Relaxed surfaces of Ir7Cr3 (Amm2)

Miller indices refer to the conventional cell with roughly a = 4.3 Å, b = 13.5 Å, c = 4.7 Å. A slab's termination, or an adsorbate's site, needn't be the most stable one. Unless it was free, the lattice is the bulk crystal's, which may come from another functional.

A (100) slab (18 Cr and 42 Ir atoms), relaxed in r2SCAN with the first 20 atoms held:
60
Lattice="7.1607 0 0 -3.0751 8.8645 0 0 0 25.0717" pbc="T T F"
Ir 4.068 0.56 11.461
Cr -0.507 1.468 11.461
Ir 2.079 2.353 11.461
Ir 4.611 3.267 11.461
Ir -0.021 4.142 11.461
Ir 2.53 4.992 11.461
Cr -2.045 5.9 11.461
Ir 0.542 6.785 11.461
Ir 3.074 7.699 11.461
Ir -1.558 8.574 11.461
Ir -0.008 0.022 13.611
Cr 2.537 0.892 13.611
Ir 5.074 1.78 13.611
Ir 0.543 2.671 13.611
Cr 3.091 3.528 13.611
Ir -1.546 4.454 13.611
Cr 1 5.325 13.611
Ir 3.536 6.212 13.611
Ir -0.994 7.103 13.611
Cr 1.553 7.961 13.611
Ir 4.033 0.546 7.216
Cr 6.644 1.473 7.201
Ir 2.114 2.362 7.217
Ir 4.593 3.255 7.197
Ir 0.001 4.144 7.203
Ir 2.496 4.979 7.216
Cr 5.106 5.905 7.201
Ir 0.576 6.794 7.217
Ir 3.055 7.687 7.197
Ir -1.537 8.576 7.203
Ir 7.157 0.009 9.302
Cr 2.533 0.901 9.3
Ir 5.077 1.782 9.31
Ir 0.551 2.673 9.316
Cr 3.083 3.52 9.304
Ir 5.619 4.441 9.302
Cr 0.995 5.333 9.3
Ir 3.54 6.214 9.31
Ir -0.987 7.105 9.316
Cr 1.545 7.952 9.304
Ir 2.066 2.359 15.748
Ir -0.018 4.128 15.747
Ir 0.528 6.791 15.748
Ir -1.555 8.56 15.747
Ir 4.066 0.573 15.756
Cr -0.495 1.471 15.776
Ir 4.618 3.251 15.767
Ir 2.529 5.005 15.756
Cr -2.033 5.904 15.776
Ir 3.08 7.683 15.767
Ir -0.004 0.033 17.908
Cr 2.522 0.909 17.899
Ir 5.153 1.77 17.884
Ir 0.475 2.635 17.873
Cr 3.124 3.555 17.885
Ir -1.542 4.466 17.908
Cr 0.984 5.341 17.899
Ir 3.616 6.202 17.884
Ir -1.062 7.068 17.873
Cr 1.587 7.987 17.885

A (051) slab (18 Cr and 42 Ir atoms, net moment 1.5 μB), relaxed in r2SCAN with the first 20 atoms held:
60
Lattice="4.3007 0 0 0 13.5407 0 0 0 26.8608" pbc="T T F"
Ir 0 1.321 11.848
Ir 0 4.043 11.88
Ir 0 6.79 11.9
Cr 0 9.462 11.86
Cr 0 12.218 11.871
Cr 2.15 2.72 12.646
Ir 2.15 5.401 12.642
Ir 2.15 10.836 12.611
Ir 2.15 8.159 12.665
Ir 2.15 13.538 12.669
Ir 0 2.726 14.243
Cr 0 5.398 14.204
Cr 0 8.154 14.215
Ir 0 10.798 14.192
Ir 0 13.52 14.224
Ir 2.15 1.337 14.986
Ir 2.15 4.095 15.009
Ir 2.15 6.772 14.955
Ir 2.15 9.475 15.013
Cr 2.15 12.197 14.99
Cr 0 6.834 7.245
Cr 0 4.032 7.274
Ir 0 9.514 7.277
Ir 0 12.193 7.306
Ir 0 1.326 7.383
Ir 2.15 5.443 7.9
Ir 2.15 8.16 7.938
Ir 2.15 13.522 7.904
Ir 2.15 2.721 7.952
Cr 2.15 10.873 7.994
Ir 0 5.389 9.5
Ir 0 8.1 9.535
Cr 0 13.525 9.523
Cr 0 2.747 9.559
Ir 0 10.836 9.599
Ir 2.15 1.35 10.278
Ir 2.15 4.069 10.293
Cr 2.15 6.77 10.27
Ir 2.15 9.447 10.309
Ir 2.15 12.229 10.319
Ir 0 6.746 16.522
Cr 0 1.34 16.577
Cr 0 4.111 16.593
Ir 0 9.449 16.568
Ir 0 12.199 16.563
Ir 2.15 0.024 17.343
Ir 2.15 2.709 17.291
Ir 2.15 5.399 17.342
Cr 2.15 8.106 17.319
Ir 2.15 10.839 17.319
Ir 0 2.649 18.934
Ir 0 5.378 18.944
Cr 0 10.774 18.907
Ir 0 8.142 18.959
Cr 0 13.532 18.952
Ir 2.15 6.813 19.529
Ir 2.15 1.362 19.598
Cr 2.15 4.068 19.607
Ir 2.15 9.447 19.558
Ir 2.15 12.186 19.596

A (011) slab (12 Cr and 28 Ir atoms, net moment 1.7 μB), relaxed in r2SCAN with the first 20 atoms held:
40
Lattice="4.3007 0 0 0 7.1607 0 0 0 31.4757" pbc="T T F"
Ir 2.15 2.079 11.592
Ir 0 0.543 11.91
Ir 2.15 4.611 12.506
Cr 0 3.091 12.768
Ir 2.15 7.14 13.381
Ir 0 5.615 13.693
Ir 2.15 2.53 14.232
Cr 0 1 14.564
Cr 2.15 5.116 15.139
Ir 0 3.536 15.451
Ir 2.15 0.542 16.024
Ir 0 6.167 16.343
Ir 2.15 3.074 16.939
Cr 0 1.553 17.2
Ir 2.15 5.603 17.813
Ir 0 4.078 18.126
Ir 2.15 0.992 18.664
Cr 0 6.623 18.996
Cr 2.15 3.579 19.572
Ir 0 1.999 19.883
Ir 2.15 3.619 7.307
Ir 0 2.273 7.597
Ir 2.15 6.085 8.134
Cr 0 4.695 8.391
Ir 2.15 1.45 8.949
Ir 0 0.041 9.193
Ir 2.15 4.073 9.829
Cr 0 2.521 10.127
Cr 2.15 6.662 10.694
Ir 0 5.082 11.021
Ir 2.15 6.151 20.451
Ir 0 4.618 20.771
Ir 2.15 1.53 21.374
Cr 0 0.013 21.605
Ir 2.15 4.07 22.279
Ir 0 2.58 22.585
Ir 2.15 6.579 23.114
Cr 0 5.066 23.438
Cr 2.15 2.073 23.973
Ir 0 0.422 24.094

A (031) slab (12 Cr and 28 Ir atoms, net moment 1 μB), relaxed in r2SCAN with the first 14 atoms held:
40
Lattice="4.3007 0 0 0 9.7607 0 0 0 27.0805" pbc="T T F"
Ir 0 3.365 11.47
Ir 2.15 7.549 11.694
Ir 0 6.021 12.098
Ir 2.15 0.374 12.39
Cr 0 8.644 12.816
Ir 2.15 3.011 12.986
Cr 0 1.509 13.417
Cr 2.15 5.643 13.663
Ir 0 4.11 14.114
Ir 2.15 8.245 14.307
Ir 0 6.747 14.722
Ir 2.15 1.17 14.946
Ir 0 9.402 15.349
Ir 2.15 3.756 15.642
Cr 2.15 8.651 7.285
Ir 0 7.094 7.732
Ir 2.15 1.519 7.962
Ir 0 9.729 8.194
Ir 2.15 4.065 8.541
Ir 0 2.652 8.84
Ir 2.15 6.683 9.102
Cr 0 5.254 9.565
Ir 2.15 9.372 9.746
Cr 0 7.894 10.13
Cr 2.15 2.242 10.406
Ir 0 0.735 10.881
Ir 2.15 4.891 11.079
Cr 0 2.276 16.055
Ir 2.15 6.387 16.252
Cr 0 4.89 16.646
Cr 2.15 9.028 16.946
Ir 0 7.499 17.359
Ir 2.15 1.854 17.568
Ir 0 0.437 17.978
Ir 2.15 4.555 18.221
Ir 0 3.087 18.468
Ir 2.15 7.127 18.895
Cr 0 5.627 19.221
Ir 2.15 9.74 19.408
Cr 0 8.308 19.819
